Relaxed crystal structures

WNBr3 (P-421m), relaxed in r2SCAN+rVV10:
{"group": "P-42_1m", "cell": {"a": 11.341, "c": 3.963}, "sites": [["W", "4e", 0.1254, 0.6254, 0.3137], ["N", "4e", 0.1175, 0.6175, 0.7437], ["Br", "4e", 0.3939, 0.8939, 0.7697], ["Br", "8f", 0.3355, 0.605, 0.2421]]}

ReNBr3 (P-1), relaxed in r2SCAN+rVV10:
{"group": "P-1", "cell": {"a": 9.083, "b": 8.269, "c": 8.224, "alpha": 109.51, "beta": 98.58, "gamma": 107.49}, "sites": [["Re", "2i", 0.2651, 0.9839, 0.9525], ["Re", "2i", 0.8771, 0.8733, 0.6498], ["N", "2i", 0.1002, 0.9356, 0.7908], ["N", "2i", 0.8119, 0.9461, 0.8338], ["Br", "2i", 0.4482, 0.9241, 0.7607], ["Br", "2i", 0.3848, 0.3196, 0.039], ["Br", "2i", 0.2035, 0.6759, 0.959], ["Br", "2i", 0.6305, 0.7639, 0.416], ["Br", "2i", 0.9677, 0.1898, 0.6304], ["Br", "2i", 0.8314, 0.555, 0.6112]]}

WNBr3 (Cmc21), relaxed in r2SCAN+rVV10:
{"group": "Cmc2_1", "cell": {"a": 10.867, "b": 9.035, "c": 6.03}, "sites": [["W", "4a", 0, 0.1152, 0.25], ["N", "4a", 0, 0.0085, 0.4927], ["Br", "4a", 0, 0.3794, 0.3253], ["Br", "8b", 0.2253, 0.1195, 0.2105]]}

WNBr3 (P21/m), relaxed in r2SCAN+rVV10:
{"group": "P2_1/m", "cell": {"a": 6.956, "b": 6.093, "c": 6.977, "beta": 108.09}, "sites": [["W", "2e", 0.1194, 0.25, 0.9492], ["N", "2a", 0, 0, 0], ["Br", "2e", 0.3456, 0.25, 0.2996], ["Br", "2e", 0.4121, 0.25, 0.8286], ["Br", "2e", 0.8948, 0.25, 0.5973]]}

WNBr3 (Pmc21), relaxed in r2SCAN+rVV10:
{"group": "Pmc2_1", "cell": {"a": 6.019, "b": 7.03, "c": 13.775}, "sites": [["W", "2a", 0, 0.7913, 0.0568], ["W", "2b", 0.5, 0.9786, 0.9434], ["N", "4c", 0.2499, 0.8857, 0.0004], ["Br", "2a", 0, 0.5641, 0.1904], ["Br", "2a", 0, 0.0527, 0.1759], ["Br", "2a", 0, 0.5202, 0.9433], ["Br", "2b", 0.5, 0.1971, 0.806], ["Br", "2b", 0.5, 0.7103, 0.8286], ["Br", "2b", 0.5, 0.2522, 0.0554]]}
